Relaxed surfaces of Ta11Li7N16 (P2/c)

Miller indices refer to the conventional cell with roughly a = 21.2 Å, b = 6.0 Å, c = 5.2 Å, beta = 94.7°. A slab's termination, or an adsorbate's site, needn't be the most stable one. Unless it was free, the lattice is the bulk crystal's, which may come from another functional.

A (100) slab (14 Li, 32 N and 22 Ta atoms), relaxed in r2SCAN:
68
Lattice="5.2216 0 0 0 6.0264 0 0 0 34.6362" pbc="T T F"
Li 1.318 0.74 7.389
Li 3.934 2.262 7.408
Li 1.323 3.764 7.408
Li 3.928 5.286 7.389
N 3.069 0.772 8.299
N 0.444 2.256 8.29
N 3.054 3.77 8.29
N 0.458 5.255 8.299
Ta 2.149 2.229 9.547
Ta 4.76 3.797 9.547
Ta 4.839 0.722 9.59
Ta 2.228 5.304 9.59
N 3.065 0.772 10.906
N 0.436 2.272 10.932
N 3.047 3.754 10.932
N 0.454 5.255 10.906
Ta 3.914 2.136 12.106
Ta 1.304 3.89 12.106
Li 1.301 0.715 12.173
Li 3.912 5.312 12.173
N 4.764 0.794 13.416
N 2.181 2.276 13.397
N 4.792 3.75 13.397
N 2.153 5.232 13.416
Ta 3.03 0.742 14.707
Ta 0.419 5.284 14.707
Ta 0.414 2.273 14.765
Ta 3.025 3.753 14.765
N 4.786 0.74 16.085
N 2.159 2.229 16.064
N 4.77 3.798 16.064
N 2.175 5.286 16.085
Ta 1.305 0.883 17.318
Li 3.916 2.293 17.318
Li 1.305 3.734 17.318
Ta 3.916 5.143 17.318
N 3.047 0.74 18.551
N 0.452 2.229 18.572
N 3.062 3.798 18.572
N 0.436 5.286 18.551
Ta 4.803 0.742 19.93
Ta 2.197 2.273 19.871
Ta 4.807 3.753 19.871
Ta 2.192 5.284 19.93
N 3.069 0.794 21.22
N 0.43 2.276 21.24
N 3.04 3.75 21.24
N 0.458 5.232 21.22
Li 1.309 0.715 22.464
Ta 3.918 2.136 22.531
Ta 1.307 3.89 22.531
Li 3.92 5.312 22.464
N 4.767 0.772 23.731
N 2.174 2.272 23.704
N 4.785 3.754 23.704
N 2.156 5.255 23.731
Ta 2.994 0.722 25.046
Ta 0.383 5.304 25.046
Ta 0.462 2.229 25.089
Ta 3.073 3.797 25.089
N 4.764 0.772 26.337
N 2.167 2.256 26.346
N 4.778 3.77 26.346
N 2.153 5.255 26.337
Li 1.293 0.74 27.248
Li 3.899 2.262 27.228
Li 1.288 3.764 27.228
Li 3.904 5.286 27.248

A (100) slab with H added as an adsorbate (1 H, 28 Li, 64 N and 44 Ta atoms), relaxed in r2SCAN with the first 72 atoms held:
137
Lattice="5.2216 6.0264 0 -5.2216 6.0264 0 0 0 34.6362" pbc="T T F"
Li -1.293 5.286 6.139
Li 3.928 5.286 6.139
Li -3.904 6.767 6.139
Li 1.318 6.767 6.139
Li -1.288 2.262 6.158
Li 1.323 3.764 6.158
Li -1.288 8.289 6.158
Li 1.323 9.791 6.158
N 0.444 2.256 7.04
N -2.167 3.77 7.04
N 3.054 3.77 7.04
N 0.458 5.255 7.049
N -2.153 6.798 7.049
N 3.069 6.798 7.049
N 0.444 8.283 7.04
N 0.458 11.281 7.049
Ta -0.383 0.722 8.34
Ta -0.462 3.797 8.297
Ta -2.994 5.304 8.34
Ta 2.228 5.304 8.34
Ta -0.383 6.749 8.34
Ta -3.073 8.256 8.297
Ta 2.149 8.256 8.297
Ta -0.462 9.824 8.297
N 0.436 2.272 9.682
N -2.174 3.754 9.682
N 3.047 3.754 9.682
N 0.454 5.255 9.656
N -2.156 6.798 9.656
N 3.065 6.798 9.656
N 0.436 8.298 9.682
N 0.454 11.281 9.656
Ta -1.307 2.136 10.856
Ta 1.304 3.89 10.856
Li -1.309 5.312 10.923
Li 3.912 5.312 10.923
Li -3.92 6.741 10.923
Li 1.301 6.741 10.923
Ta -1.307 8.162 10.856
Ta 1.304 9.917 10.856
N -0.43 3.75 12.147
N -3.04 8.303 12.147
N 2.181 8.303 12.147
N -0.43 9.776 12.147
N -0.458 0.794 12.166
N -3.069 5.232 12.166
N 2.153 5.232 12.166
N -0.458 6.821 12.166
Ta 0.414 2.273 13.515
Ta -2.197 3.753 13.515
Ta 3.025 3.753 13.515
Ta 0.419 5.284 13.457
Ta -2.192 6.769 13.457
Ta 3.03 6.769 13.457
Ta 0.414 8.299 13.515
Ta 0.419 11.311 13.457
N -0.436 0.74 14.835
N -0.452 3.798 14.814
N -3.047 5.286 14.835
N 2.175 5.286 14.835
N -0.436 6.767 14.835
N -3.062 8.255 14.814
N 2.159 8.255 14.814
N -0.452 9.824 14.814
Li -1.305 2.293 16.068
Li 1.305 3.734 16.068
Ta -1.305 5.143 16.068
Ta 3.916 5.143 16.068
Ta -3.916 6.91 16.068
Ta 1.305 6.91 16.068
Li -1.305 8.319 16.068
Li 1.305 9.76 16.068
N 0.451 2.228 17.323
N -2.159 3.798 17.323
N 3.062 3.798 17.323
N 0.436 5.285 17.301
N -2.175 6.767 17.3
N 3.046 6.767 17.302
N 0.451 8.256 17.322
N 0.435 11.313 17.301
Ta -0.415 3.753 18.622
Ta -3.027 8.299 18.621
Ta 2.196 8.299 18.622
Ta -0.415 9.781 18.62
Ta -0.419 0.742 18.68
Ta -3.03 5.285 18.679
Ta 2.191 5.284 18.68
Ta -0.418 6.768 18.678
N 0.427 2.277 19.991
N -2.181 3.749 19.989
N 3.04 3.752 19.989
N 0.457 5.231 19.969
N -2.154 6.819 19.965
N 3.068 6.821 19.973
N 0.43 8.301 19.986
N 0.457 11.257 19.969
Li -1.298 5.308 21.209
Li 3.92 5.308 21.219
Li -3.915 6.745 21.208
Li 1.308 6.742 21.217
Ta -1.307 2.135 21.283
Ta 1.31 3.892 21.284
Ta -1.3 8.157 21.269
Ta 1.309 9.919 21.282
N -3.045 8.306 22.437
N -0.463 0.773 22.488
N -0.43 3.744 22.462
N -3.068 5.253 22.464
N 2.154 5.252 22.494
N -0.447 6.798 22.461
N 2.179 8.305 22.468
N -0.431 9.782 22.458
Ta 0.377 5.302 23.803
Ta 2.987 6.747 23.805
Ta -2.222 6.751 23.775
Ta 0.386 11.346 23.802
Ta 0.459 2.219 23.858
Ta -2.144 3.805 23.858
Ta 3.081 3.786 23.851
Ta 0.446 8.26 23.851
N -3.079 5.246 25.036
N -0.459 6.804 25.034
N -3.052 8.301 25.038
N -0.453 0.776 25.095
N -0.444 3.775 25.101
N 2.149 5.254 25.1
N 2.165 8.287 25.108
N -0.444 9.782 25.097
Li -1.317 2.268 25.985
Li 1.287 3.758 25.987
Li 3.916 5.28 25.994
Li 1.268 6.768 25.999
Li 1.285 9.804 25.988
Li -1.422 8.123 26.145
Li -1.427 5.455 26.158
Li -3.723 6.775 26.158
H -2.199 6.778 27.444

A (100) slab with H added as an adsorbate (1 H, 28 Li, 64 N and 44 Ta atoms), relaxed in r2SCAN with the first 72 atoms held:
137
Lattice="5.2216 6.0264 0 -5.2216 6.0264 0 0 0 34.6362" pbc="T T F"
Li -1.293 5.286 6.139
Li 3.928 5.286 6.139
Li -3.904 6.767 6.139
Li 1.318 6.767 6.139
Li -1.288 2.262 6.158
Li 1.323 3.764 6.158
Li -1.288 8.289 6.158
Li 1.323 9.791 6.158
N 0.444 2.256 7.04
N -2.167 3.77 7.04
N 3.054 3.77 7.04
N 0.458 5.255 7.049
N -2.153 6.798 7.049
N 3.069 6.798 7.049
N 0.444 8.283 7.04
N 0.458 11.281 7.049
Ta -0.383 0.722 8.34
Ta -0.462 3.797 8.297
Ta -2.994 5.304 8.34
Ta 2.228 5.304 8.34
Ta -0.383 6.749 8.34
Ta -3.073 8.256 8.297
Ta 2.149 8.256 8.297
Ta -0.462 9.824 8.297
N 0.436 2.272 9.682
N -2.174 3.754 9.682
N 3.047 3.754 9.682
N 0.454 5.255 9.656
N -2.156 6.798 9.656
N 3.065 6.798 9.656
N 0.436 8.298 9.682
N 0.454 11.281 9.656
Ta -1.307 2.136 10.856
Ta 1.304 3.89 10.856
Li -1.309 5.312 10.923
Li 3.912 5.312 10.923
Li -3.92 6.741 10.923
Li 1.301 6.741 10.923
Ta -1.307 8.162 10.856
Ta 1.304 9.917 10.856
N -0.43 3.75 12.147
N -3.04 8.303 12.147
N 2.181 8.303 12.147
N -0.43 9.776 12.147
N -0.458 0.794 12.166
N -3.069 5.232 12.166
N 2.153 5.232 12.166
N -0.458 6.821 12.166
Ta 0.414 2.273 13.515
Ta -2.197 3.753 13.515
Ta 3.025 3.753 13.515
Ta 0.419 5.284 13.457
Ta -2.192 6.769 13.457
Ta 3.03 6.769 13.457
Ta 0.414 8.299 13.515
Ta 0.419 11.311 13.457
N -0.436 0.74 14.835
N -0.452 3.798 14.814
N -3.047 5.286 14.835
N 2.175 5.286 14.835
N -0.436 6.767 14.835
N -3.062 8.255 14.814
N 2.159 8.255 14.814
N -0.452 9.824 14.814
Li -1.305 2.293 16.068
Li 1.305 3.734 16.068
Ta -1.305 5.143 16.068
Ta 3.916 5.143 16.068
Ta -3.916 6.91 16.068
Ta 1.305 6.91 16.068
Li -1.305 8.319 16.068
Li 1.305 9.76 16.068
N 0.452 2.229 17.321
N -2.16 3.797 17.322
N 3.062 3.798 17.323
N 0.435 5.286 17.302
N -2.175 6.767 17.302
N 3.046 6.767 17.3
N 0.45 8.254 17.323
N 0.436 11.311 17.3
Ta -0.416 3.754 18.62
Ta -3.026 8.299 18.622
Ta 2.194 8.299 18.619
Ta -0.415 9.778 18.622
Ta -0.419 0.741 18.677
Ta -3.03 5.284 18.679
Ta 2.191 5.284 18.678
Ta -0.42 6.768 18.681
N 0.43 2.276 19.984
N 3.04 3.749 19.992
N -2.183 3.752 19.987
N 0.457 5.231 19.972
N -2.153 6.822 19.973
N 3.064 6.819 19.963
N 0.429 8.302 19.992
N 0.459 11.255 19.967
Li -1.305 5.306 21.223
Li 3.92 5.305 21.204
Li -3.909 6.74 21.209
Li 1.308 6.742 21.215
Ta -1.297 2.125 21.271
Ta 1.306 3.89 21.277
Ta -1.303 8.159 21.291
Ta 1.314 9.916 21.28
N -0.453 0.763 22.429
N -0.434 3.75 22.46
N 2.147 5.245 22.485
N -3.059 5.251 22.485
N -0.458 6.796 22.496
N -3.038 8.303 22.461
N 2.179 8.299 22.455
N -0.435 9.77 22.456
Ta 0.456 2.229 23.84
Ta 0.382 5.308 23.806
Ta -2.235 6.744 23.816
Ta 2.997 6.743 23.784
Ta 0.389 11.318 23.785
Ta -2.152 3.783 23.859
Ta 3.077 3.801 23.864
Ta 0.46 8.255 23.851
N -0.467 0.78 24.946
N -0.441 3.749 25.096
N -3.08 5.258 25.09
N 2.159 5.251 25.089
N -0.456 6.795 25.106
N -3.062 8.28 25.099
N 2.184 8.284 25.094
N -0.442 9.8 25.095
Li 1.287 3.753 25.998
Li -1.328 5.273 26.001
Li 1.323 6.766 26.006
Li -1.333 8.292 25.987
Li 1.286 9.801 25.997
Li -1.251 2.125 26.134
Li 3.985 5.418 26.146
Li -4.101 6.765 26.152
H -0.451 0.707 27.502

A (100) slab with H added as an adsorbate (1 H, 28 Li, 64 N and 44 Ta atoms), relaxed in r2SCAN with the first 72 atoms held:
137
Lattice="5.2216 6.0264 0 -5.2216 6.0264 0 0 0 34.6362" pbc="T T F"
Li -1.293 5.286 6.139
Li 3.928 5.286 6.139
Li -3.904 6.767 6.139
Li 1.318 6.767 6.139
Li -1.288 2.262 6.158
Li 1.323 3.764 6.158
Li -1.288 8.289 6.158
Li 1.323 9.791 6.158
N 0.444 2.256 7.04
N -2.167 3.77 7.04
N 3.054 3.77 7.04
N 0.458 5.255 7.049
N -2.153 6.798 7.049
N 3.069 6.798 7.049
N 0.444 8.283 7.04
N 0.458 11.281 7.049
Ta -0.383 0.722 8.34
Ta -0.462 3.797 8.297
Ta -2.994 5.304 8.34
Ta 2.228 5.304 8.34
Ta -0.383 6.749 8.34
Ta -3.073 8.256 8.297
Ta 2.149 8.256 8.297
Ta -0.462 9.824 8.297
N 0.436 2.272 9.682
N -2.174 3.754 9.682
N 3.047 3.754 9.682
N 0.454 5.255 9.656
N -2.156 6.798 9.656
N 3.065 6.798 9.656
N 0.436 8.298 9.682
N 0.454 11.281 9.656
Ta -1.307 2.136 10.856
Ta 1.304 3.89 10.856
Li -1.309 5.312 10.923
Li 3.912 5.312 10.923
Li -3.92 6.741 10.923
Li 1.301 6.741 10.923
Ta -1.307 8.162 10.856
Ta 1.304 9.917 10.856
N -0.43 3.75 12.147
N -3.04 8.303 12.147
N 2.181 8.303 12.147
N -0.43 9.776 12.147
N -0.458 0.794 12.166
N -3.069 5.232 12.166
N 2.153 5.232 12.166
N -0.458 6.821 12.166
Ta 0.414 2.273 13.515
Ta -2.197 3.753 13.515
Ta 3.025 3.753 13.515
Ta 0.419 5.284 13.457
Ta -2.192 6.769 13.457
Ta 3.03 6.769 13.457
Ta 0.414 8.299 13.515
Ta 0.419 11.311 13.457
N -0.436 0.74 14.835
N -0.452 3.798 14.814
N -3.047 5.286 14.835
N 2.175 5.286 14.835
N -0.436 6.767 14.835
N -3.062 8.255 14.814
N 2.159 8.255 14.814
N -0.452 9.824 14.814
Li -1.305 2.293 16.068
Li 1.305 3.734 16.068
Ta -1.305 5.143 16.068
Ta 3.916 5.143 16.068
Ta -3.916 6.91 16.068
Ta 1.305 6.91 16.068
Li -1.305 8.319 16.068
Li 1.305 9.76 16.068
N 0.451 2.229 17.321
N -2.16 3.797 17.322
N 3.061 3.798 17.323
N 0.436 5.286 17.301
N -2.175 6.768 17.3
N 3.046 6.767 17.301
N 0.451 8.255 17.322
N 0.436 11.312 17.3
Ta -0.415 3.754 18.621
Ta -3.027 8.3 18.621
Ta 2.197 8.299 18.621
Ta -0.416 9.78 18.62
Ta -0.42 0.743 18.678
Ta -3.03 5.285 18.676
Ta 2.191 5.284 18.68
Ta -0.419 6.768 18.678
N 0.429 2.278 19.99
N 3.035 3.748 19.99
N -2.18 3.751 19.991
N 0.455 5.23 19.972
N -2.154 6.819 19.967
N 3.072 6.824 19.969
N 0.429 8.302 19.987
N 0.457 11.26 19.966
Li -1.306 5.31 21.216
Li 3.916 5.312 21.209
Li -3.914 6.737 21.209
Li 1.31 6.74 21.209
Ta -1.298 2.139 21.286
Ta 1.297 3.888 21.288
Ta -1.304 8.159 21.276
Ta 1.303 9.915 21.27
N -3.049 8.296 22.448
N 2.176 8.297 22.444
N -0.437 9.78 22.443
N -0.453 0.764 22.473
N -0.436 3.751 22.492
N -3.062 5.25 22.473
N 2.154 5.257 22.476
N -0.455 6.791 22.474
Ta 0.468 2.211 23.838
Ta -2.185 3.783 23.833
Ta 3.072 3.789 23.827
Ta 0.404 5.317 23.803
Ta 2.998 6.749 23.79
Ta -2.223 6.751 23.789
Ta 0.46 8.261 23.83
Ta 0.391 11.319 23.792
N -0.452 0.756 25.084
N -3.072 5.257 25.083
N 2.161 5.262 25.085
N -0.458 6.801 25.083
N -3.044 8.27 25.096
N 2.161 8.281 25.094
N -0.445 9.793 25.089
N -0.437 3.767 25.166
Li -1.411 2.104 26.003
Li 1.471 3.755 26.008
Li 3.918 5.276 25.998
Li -1.417 5.446 26.023
Li -3.939 6.764 26.011
Li 1.283 6.769 26.009
Li -1.308 8.293 25.981
Li 1.284 9.79 25.993
H -0.444 3.767 26.207
